Relaxed structures: I4/m Nb4N5(100) on C2/m BiSe2(10-1)

2 cells of Nb4N5(100) on 1 of BiSe2(10-1), with [001] along [010]; the film is strained by −2.0% and −2.6% in the plane and +2.1% along its normal. The learned potential PET-MAD placed the film on the substrate, for up to three pairs of terminations. DFT then relaxed up to 6 Å on each side of the interface, with the rest of the substrate held and the rest of the film rigid, and the same atoms of each slab alone.

The interface (16 Bi, 40 N, 32 Nb and 32 Se atoms), relaxed in r2SCAN+rVV10:
120
Lattice="4.1622 0 0 0 13.4542 0 0 0 51.2" pbc="T T F"
Se 4.155 5.609 6.846
Bi 0.011 1.251 7.228
Se 4.151 12.259 7.859
Bi 2.064 6.585 8.405
Se 4.159 8.804 8.376
Se 2.091 1.563 9.087
Se 2.083 3.751 9.95
Se 0.003 9.661 10.584
Bi 2.079 11.797 10.652
Se 0.001 6.314 11.116
Se 0.001 0.224 11.672
Bi 0 3.767 12.052
Bi 2.081 7.381 12.92
Se 2.081 10.905 13.299
Se 2.081 4.823 13.872
Bi 0 12.743 14.229
Se 2.081 1.449 14.343
Se 0 7.417 15.01
Se 0 9.574 15.966
Se 2.081 2.087 16.634
Bi 0 4.247 16.747
Se 2.081 12.167 17.105
Se 2.081 6.086 17.677
Bi 2.081 9.61 18.056
Bi 0 13.224 18.924
Se 0 3.294 19.304
Se 0 10.666 19.876
Bi 2.081 5.132 20.234
Se 0 7.292 20.347
Se 2.081 13.26 21.014
Se 2.081 1.963 21.971
Se 0 7.931 22.638
Bi 2.081 10.09 22.751
Se 0 4.556 23.109
Se 0 11.929 23.681
Bi 0 1.998 24.061
Bi 2.081 5.752 24.914
Se 2.081 9.192 25.385
Se 2.08 3.14 25.861
Bi 0 11.064 26.32
Se 4.162 5.997 26.829
Se 2.08 13.212 26.767
Bi 4.161 3.458 28.068
Se 2.079 1.107 28.767
Se 2.078 7.491 28.772
Bi 4.159 9.248 29.154
Se 2.078 11.274 29.905
Se 2.079 4.348 29.974
N 4.159 0.01 31.287
N 4.159 6.634 31.306
Nb 2.078 6.673 31.335
Nb 2.078 13.393 31.298
N 2.078 8.639 31.947
N 2.077 1.895 32.01
Nb 4.159 1.887 32.217
Nb 4.159 8.6 32.152
Nb 2.077 10.706 32.37
Nb 2.077 3.9 32.575
N 4.159 3.96 32.734
N 4.158 10.665 32.738
Nb 4.158 12.717 33.314
Nb 4.159 6.044 33.37
N 2.077 12.624 33.421
N 2.077 5.918 33.45
N 4.159 1.218 34.081
N 4.159 7.961 34.107
N 2.077 3.292 34.729
N 2.077 10.034 34.727
Nb 4.158 3.172 34.849
Nb 4.158 9.89 34.842
N 4.159 11.994 35.425
N 4.159 5.254 35.458
Nb 2.078 5.285 35.647
Nb 2.078 12.01 35.653
Nb 4.159 0.614 36.032
Nb 4.158 7.314 36.064
N 2.078 0.608 36.278
N 2.078 7.332 36.282
Nb 2.077 2.7 36.823
Nb 2.077 9.428 36.823
N 4.158 2.585 36.975
N 4.158 9.312 36.975
N 2.078 4.627 37.6
N 2.078 11.354 37.6
N 4.159 6.678 38.223
N 4.159 13.405 38.223
Nb 2.079 6.556 38.369
Nb 2.079 13.283 38.369
N 2.078 1.934 38.919
N 2.078 8.661 38.919
Nb 4.156 1.923 39.15
Nb 4.156 8.65 39.15
Nb 2.079 3.963 39.599
Nb 2.079 10.69 39.599
N 4.161 4.004 39.65
N 4.161 10.731 39.65
Nb 4.158 6.031 40.295
Nb 4.158 12.758 40.295
N 2.076 5.961 40.447
N 2.076 12.688 40.447
N 4.156 1.262 41.118
N 4.156 7.989 41.118
N 2.078 3.335 41.816
Nb 4.158 3.268 41.771
Nb 4.158 9.995 41.771
N 2.078 10.062 41.816
N 4.156 5.327 42.4
N 4.156 12.054 42.4
Nb 2.075 5.354 42.845
Nb 2.075 12.081 42.845
Nb 4.158 0.647 42.941
Nb 4.158 7.375 42.941
N 2.079 0.596 43.412
N 2.079 7.323 43.412
Nb 2.076 2.655 43.724
Nb 2.076 9.382 43.724
N 4.16 2.522 43.835
N 4.16 9.249 43.835
N 2.078 4.481 44.438
N 2.078 11.208 44.438

The strained slab of I4/m Nb4N5(100) alone (40 N and 32 Nb atoms), relaxed in r2SCAN+rVV10:
72
Lattice="4.1622 0 0 0 13.4542 0 0 0 26.88" pbc="T T F"
N 4.153 6.588 6.776
N 4.153 13.315 6.776
Nb 2.071 6.652 7.072
Nb 2.071 13.378 7.072
N 2.072 1.937 7.281
N 2.072 8.664 7.28
Nb 4.153 1.806 7.78
Nb 4.153 8.533 7.78
N 4.153 3.867 8.228
N 4.153 10.594 8.228
Nb 2.072 3.796 8.369
Nb 2.072 10.524 8.368
Nb 4.153 5.882 8.877
Nb 4.153 12.609 8.878
N 2.071 5.93 9.01
N 2.071 12.657 9.011
N 4.153 7.91 9.65
N 4.153 1.183 9.651
N 2.071 3.304 10.333
N 2.071 10.032 10.333
Nb 4.153 3.139 10.412
Nb 4.152 9.865 10.411
N 4.153 5.245 10.993
N 4.153 11.971 10.993
Nb 2.072 5.282 11.252
Nb 2.072 12.01 11.252
Nb 4.153 0.602 11.598
Nb 4.153 7.329 11.598
N 2.072 0.587 11.87
N 2.072 7.314 11.87
Nb 2.071 2.685 12.398
Nb 2.071 9.412 12.398
N 4.152 2.57 12.55
N 4.152 9.297 12.55
N 2.072 4.612 13.174
N 2.072 11.339 13.174
N 4.153 6.663 13.797
N 4.153 13.39 13.797
Nb 2.073 6.54 13.943
Nb 2.073 13.268 13.943
N 2.072 1.919 14.493
N 2.072 8.646 14.493
Nb 4.15 1.908 14.724
Nb 4.15 8.635 14.724
Nb 2.073 3.948 15.173
N 4.155 3.989 15.225
Nb 2.073 10.675 15.173
N 4.155 10.716 15.225
Nb 4.152 6.016 15.87
Nb 4.152 12.743 15.87
N 2.07 5.946 16.021
N 2.07 12.673 16.021
N 4.15 1.247 16.692
N 4.15 7.974 16.692
Nb 4.152 3.253 17.345
Nb 4.152 9.98 17.345
N 2.072 3.32 17.39
N 2.072 10.047 17.39
N 4.151 5.311 17.974
N 4.151 12.038 17.974
Nb 2.069 5.338 18.419
Nb 2.069 12.065 18.419
Nb 4.152 0.632 18.515
Nb 4.152 7.359 18.515
N 2.073 0.581 18.986
N 2.073 7.308 18.986
Nb 2.071 2.64 19.299
Nb 2.071 9.367 19.299
N 4.154 2.506 19.409
N 4.154 9.233 19.409
N 2.072 4.466 20.012
N 2.072 11.193 20.012

The interface (16 Bi, 40 N, 32 Nb and 32 Se atoms), relaxed in r2SCAN+rVV10:
120
Lattice="4.1622 0 0 0 13.4542 0 0 0 51.2" pbc="T T F"
Se 4.155 5.609 6.721
Bi 0.011 1.251 7.103
Se 4.151 12.259 7.734
Bi 2.064 6.585 8.28
Se 4.159 8.804 8.25
Se 2.091 1.563 8.961
Se 2.083 3.751 9.824
Se 0.003 9.661 10.459
Bi 2.079 11.797 10.526
Se 0.001 6.314 10.99
Se 0.001 0.224 11.547
Bi 0 3.767 11.926
Bi 2.081 7.381 12.795
Se 2.081 10.905 13.174
Se 2.081 4.823 13.746
Bi 0 12.743 14.104
Se 2.081 1.449 14.217
Se 0 7.417 14.885
Se 0 9.574 15.841
Se 2.081 2.087 16.508
Bi 0 4.247 16.622
Se 2.081 12.167 16.979
Se 2.081 6.086 17.552
Bi 2.081 9.61 17.931
Bi 0 13.224 18.799
Se 0 3.294 19.178
Se 0 10.666 19.751
Bi 2.081 5.132 20.108
Se 0 7.292 20.222
Se 2.081 13.26 20.889
Se 2.081 1.963 21.845
Se 0 7.931 22.513
Bi 2.081 10.09 22.626
Se 0 4.556 22.984
Se 0 11.929 23.556
Bi 0 1.998 23.935
Bi 2.106 5.621 24.703
Se 2.068 9.127 25.178
Se 2.063 3.051 25.688
Bi 0.023 10.931 26.156
Se 0.014 5.691 26.734
Se 2.067 13.046 26.787
Se 3.761 7.73 27.798
Se 2.021 4.286 28.896
Se 2.09 10.312 28.982
Bi 4.106 2.269 29.112
Se 2.026 0.125 29.156
Bi 1.321 7.896 29.947
Nb 1.946 11.646 31.192
Nb 2.074 4.881 31.31
N 4.084 5.014 31.429
N 4.116 11.672 31.399
N 2.005 9.806 32.041
Nb 4.108 2.757 32.149
N 2.017 3.096 32.102
Nb 4.039 9.515 32.167
N 4.082 0.91 32.653
N 4.084 7.652 32.707
N 2.016 5.631 33.406
Nb 4.093 5.867 33.428
N 2.003 12.34 33.362
Nb 4.088 12.601 33.392
N 4.094 3.697 34.114
N 4.099 10.416 34.093
Nb 2.012 3.588 34.217
Nb 1.998 10.325 34.176
Nb 4.092 1.61 34.697
Nb 4.079 8.347 34.712
N 2.01 1.589 34.95
N 2 8.322 34.953
Nb 2.005 6.2 35.533
Nb 2.009 12.916 35.511
N 4.087 6.346 35.609
N 4.089 13.057 35.583
N 2.013 11.017 36.238
N 2.009 4.297 36.254
N 4.088 2.263 36.875
N 4.088 8.99 36.875
Nb 2.007 2.385 37.022
Nb 2.007 9.113 37.022
N 2.006 0.28 37.571
N 2.006 7.008 37.571
Nb 4.085 0.291 37.803
Nb 4.085 7.018 37.803
Nb 2.007 4.967 38.208
Nb 2.007 11.694 38.208
N 4.089 4.979 38.441
N 4.089 11.706 38.441
Nb 4.087 2.877 38.981
Nb 4.087 9.604 38.981
N 2.005 2.993 39.133
N 2.005 9.72 39.133
N 4.084 0.955 39.746
N 4.084 7.682 39.746
N 2.006 5.616 40.437
N 2.006 12.343 40.437
Nb 4.087 5.775 40.508
Nb 4.087 12.502 40.508
N 4.086 3.649 41.041
N 4.086 10.376 41.041
Nb 2.005 3.594 41.217
Nb 2.005 10.321 41.217
Nb 4.085 1.635 41.781
Nb 4.085 8.362 41.781
N 2.004 1.522 41.876
N 2.004 8.249 41.876
Nb 2.005 6.059 42.62
N 4.087 6.271 42.603
Nb 2.005 12.786 42.62
N 4.087 12.998 42.603
N 2.003 4.238 43.263
N 2.003 10.965 43.263
Nb 2.004 2.327 43.758
Nb 2.004 9.054 43.758
N 4.085 2.208 43.994
N 4.085 8.935 43.994
Nb 4.086 0.287 44.43
Nb 4.086 7.014 44.43
N 2.009 0.238 44.655
N 2.009 6.965 44.655

The strained slab of I4/m Nb4N5(100) alone (40 N and 32 Nb atoms), relaxed in r2SCAN+rVV10:
72
Lattice="4.1622 0 0 0 13.4542 0 0 0 26.88" pbc="T T F"
N 4.066 4.986 6.694
N 4.065 11.713 6.694
Nb 1.984 4.934 6.98
Nb 1.984 11.662 6.98
N 1.984 2.976 7.457
N 1.984 9.704 7.456
Nb 4.066 2.976 7.624
Nb 4.066 9.703 7.624
N 4.066 1.012 8.105
N 4.066 7.739 8.105
N 1.984 5.59 8.831
Nb 4.065 5.982 8.842
N 1.984 12.318 8.831
Nb 4.065 12.709 8.842
N 4.066 3.711 9.565
N 4.066 10.438 9.566
Nb 1.985 3.548 9.665
Nb 1.985 10.275 9.664
Nb 4.066 1.594 10.135
Nb 4.066 8.321 10.135
N 1.985 1.589 10.411
N 1.985 8.316 10.411
Nb 1.984 6.204 10.945
Nb 1.984 12.931 10.945
N 4.065 6.322 11.043
N 4.065 13.049 11.043
N 1.984 4.276 11.683
N 1.984 11.003 11.683
N 4.066 2.245 12.312
N 4.066 8.972 12.312
Nb 1.986 2.367 12.459
Nb 1.986 9.094 12.459
N 1.984 0.262 13.008
N 1.984 6.989 13.008
Nb 4.063 0.272 13.24
Nb 4.063 7 13.24
Nb 1.985 4.949 13.646
Nb 1.985 11.676 13.646
N 4.067 4.96 13.878
N 4.067 11.688 13.878
Nb 4.065 2.859 14.418
Nb 4.065 9.586 14.418
N 1.983 2.974 14.57
N 1.983 9.701 14.57
N 4.062 0.936 15.184
N 4.062 7.663 15.184
N 1.984 5.598 15.874
Nb 4.065 5.756 15.945
N 1.984 12.325 15.874
Nb 4.065 12.483 15.945
N 4.064 3.631 16.478
N 4.064 10.358 16.478
Nb 1.982 3.575 16.654
Nb 1.982 10.302 16.654
Nb 4.063 1.616 17.218
Nb 4.063 8.343 17.218
N 1.982 1.503 17.313
N 1.982 8.23 17.313
N 4.065 6.253 18.04
N 4.065 12.98 18.04
Nb 1.983 6.04 18.056
Nb 1.983 12.767 18.056
N 1.981 4.22 18.7
N 1.981 10.947 18.7
Nb 1.982 2.308 19.195
Nb 1.982 9.035 19.195
N 4.063 2.19 19.431
N 4.063 8.917 19.431
Nb 4.064 0.269 19.867
Nb 4.064 6.996 19.867
N 1.987 0.22 20.092
N 1.987 6.947 20.092

The interface (16 Bi, 40 N, 32 Nb and 32 Se atoms), relaxed in r2SCAN+rVV10:
120
Lattice="4.1622 0 0 0 13.4542 0 0 0 51.2" pbc="T T F"
Se 4.155 5.609 6.82
Bi 0.011 1.251 7.202
Se 4.151 12.259 7.833
Bi 2.064 6.585 8.38
Se 4.159 8.804 8.35
Se 2.091 1.563 9.061
Se 2.083 3.751 9.924
Se 0.003 9.661 10.559
Bi 2.079 11.797 10.626
Se 0.001 6.314 11.09
Se 0.001 0.224 11.646
Bi 0 3.767 12.026
Bi 2.081 7.381 12.895
Se 2.081 10.905 13.274
Se 2.081 4.823 13.846
Bi 0 12.743 14.204
Se 2.081 1.449 14.317
Se 0 7.417 14.984
Se 0 9.574 15.941
Se 2.081 2.087 16.608
Bi 0 4.247 16.721
Se 2.081 12.167 17.079
Se 2.081 6.086 17.651
Bi 2.081 9.61 18.031
Bi 0 13.224 18.899
Se 0 3.294 19.278
Se 0 10.666 19.851
Bi 2.081 5.132 20.208
Se 0 7.292 20.322
Se 2.081 13.26 20.989
Se 2.081 1.963 21.945
Se 0 7.931 22.612
Bi 2.081 10.09 22.726
Se 0 4.556 23.083
Se 0 11.929 23.656
Bi 0 1.998 24.035
Bi 2.081 5.544 24.924
Se 2.082 9.116 25.254
Se 2.082 2.999 25.889
Bi 0.001 10.958 26.186
Se 2.082 13.055 26.442
Se 0.001 5.659 26.997
Se 0.006 7.907 27.754
Se 2.086 13.328 28.792
Bi 0.006 1.99 29.037
Bi 2.089 7.639 29.731
Se 2.088 10.258 29.79
Se 2.086 3.753 29.86
N 0.006 1.196 31.097
N 0.006 7.767 31.262
N 2.088 12.639 31.762
Nb 0.007 12.723 31.842
N 2.088 5.922 31.907
Nb 0.007 5.893 32.025
N 0.007 3.878 32.442
Nb 2.088 10.642 32.407
N 0.007 10.662 32.391
Nb 2.088 3.908 32.555
Nb 0.007 1.858 32.881
Nb 0.007 8.691 32.934
N 2.088 1.878 33.292
N 2.088 8.636 33.267
Nb 2.088 6.458 33.948
N 0.007 6.658 33.94
Nb 2.088 13.169 33.854
N 0.007 13.383 33.882
N 2.088 11.295 34.531
N 2.088 4.564 34.602
N 0.007 9.225 35.246
N 0.007 2.522 35.261
Nb 2.088 2.668 35.348
Nb 2.088 9.45 35.337
N 2.088 0.548 35.915
N 2.088 7.306 35.966
Nb 0.007 0.557 36.171
Nb 0.007 7.282 36.19
Nb 2.089 5.229 36.603
Nb 2.089 11.927 36.561
N 0.009 5.205 36.817
N 0.009 11.932 36.817
Nb 0.007 3.103 37.357
Nb 0.007 9.83 37.357
N 2.087 3.219 37.509
N 2.087 9.946 37.509
N 0.008 1.177 38.134
N 0.008 7.904 38.134
N 2.088 5.853 38.757
N 2.088 12.58 38.757
Nb 0.008 5.975 38.903
Nb 0.008 12.702 38.903
N 0.006 3.859 39.44
N 0.006 10.586 39.44
Nb 2.087 3.834 39.63
Nb 2.087 10.561 39.63
Nb 0.008 1.833 40.143
Nb 0.008 8.56 40.143
N 2.09 1.783 40.207
N 2.09 8.51 40.207
Nb 2.089 6.462 40.85
Nb 2.089 13.189 40.85
N 0.007 6.483 40.971
N 0.007 13.21 40.971
N 2.084 4.473 41.613
N 2.084 11.2 41.613
N 0.008 2.508 42.306
Nb 2.087 2.466 42.331
N 0.008 9.235 42.306
Nb 2.087 9.193 42.331
Nb 0.01 0.333 42.891
Nb 0.01 7.06 42.891
N 2.092 0.429 43.068
N 2.092 7.157 43.068
Nb 2.091 5.089 43.464
Nb 2.091 11.816 43.464
N 0.012 5.178 43.862
N 0.012 11.906 43.862
Nb 0.009 3.206 44.209
Nb 0.009 9.933 44.209
N 2.092 3.181 44.439
N 2.092 9.908 44.439

The strained slab of I4/m Nb4N5(100) alone (40 N and 32 Nb atoms), relaxed in r2SCAN+rVV10:
72
Lattice="4.1622 0 0 0 13.4542 0 0 0 26.88" pbc="T T F"
N 0.021 1.063 6.821
N 0.021 7.791 6.821
N 2.102 5.79 7.314
N 2.102 12.517 7.314
Nb 0.021 5.942 7.441
Nb 0.02 12.669 7.441
N 0.021 3.912 7.937
N 0.021 10.639 7.937
Nb 2.102 3.954 8.324
Nb 2.102 10.681 8.324
Nb 0.021 1.906 8.431
Nb 0.021 8.633 8.431
N 2.102 1.897 8.878
N 2.102 8.624 8.878
Nb 2.102 6.543 9.406
N 0.021 6.639 9.424
Nb 2.102 13.27 9.406
N 0.021 13.366 9.424
N 2.102 4.588 10.181
N 2.102 11.316 10.181
N 0.02 2.513 10.826
N 0.02 9.24 10.826
Nb 2.101 2.62 10.945
Nb 2.101 9.347 10.945
N 2.102 0.539 11.493
N 2.102 7.266 11.493
Nb 0.021 0.57 11.779
Nb 0.021 7.298 11.779
Nb 2.102 5.228 12.153
Nb 2.102 11.956 12.153
N 0.022 5.213 12.391
N 0.022 11.94 12.391
Nb 0.02 3.111 12.931
Nb 0.02 9.838 12.931
N 2.1 3.227 13.083
N 2.1 9.954 13.083
N 0.021 1.185 13.708
N 0.021 7.912 13.708
N 2.101 5.861 14.331
N 2.101 12.588 14.331
Nb 0.021 5.983 14.477
Nb 0.021 12.71 14.477
N 0.02 3.867 15.014
N 0.02 10.594 15.014
Nb 2.1 3.842 15.204
Nb 2.1 10.569 15.204
Nb 0.021 1.841 15.717
Nb 0.021 8.569 15.717
N 2.103 1.791 15.781
N 2.103 8.518 15.781
Nb 2.102 6.47 16.424
Nb 2.102 13.198 16.424
N 0.02 6.491 16.545
N 0.02 13.218 16.545
N 2.098 4.481 17.187
N 2.098 11.208 17.187
N 0.021 2.516 17.88
Nb 2.1 2.474 17.905
N 0.021 9.243 17.88
Nb 2.1 9.201 17.905
Nb 0.023 0.341 18.465
Nb 0.023 7.068 18.465
N 2.105 0.438 18.642
N 2.105 7.165 18.642
Nb 2.104 5.097 19.038
Nb 2.104 11.824 19.038
N 0.025 5.187 19.436
N 0.025 11.914 19.436
Nb 0.022 3.214 19.784
Nb 0.022 9.941 19.784
N 2.105 3.189 20.013
N 2.105 9.916 20.013
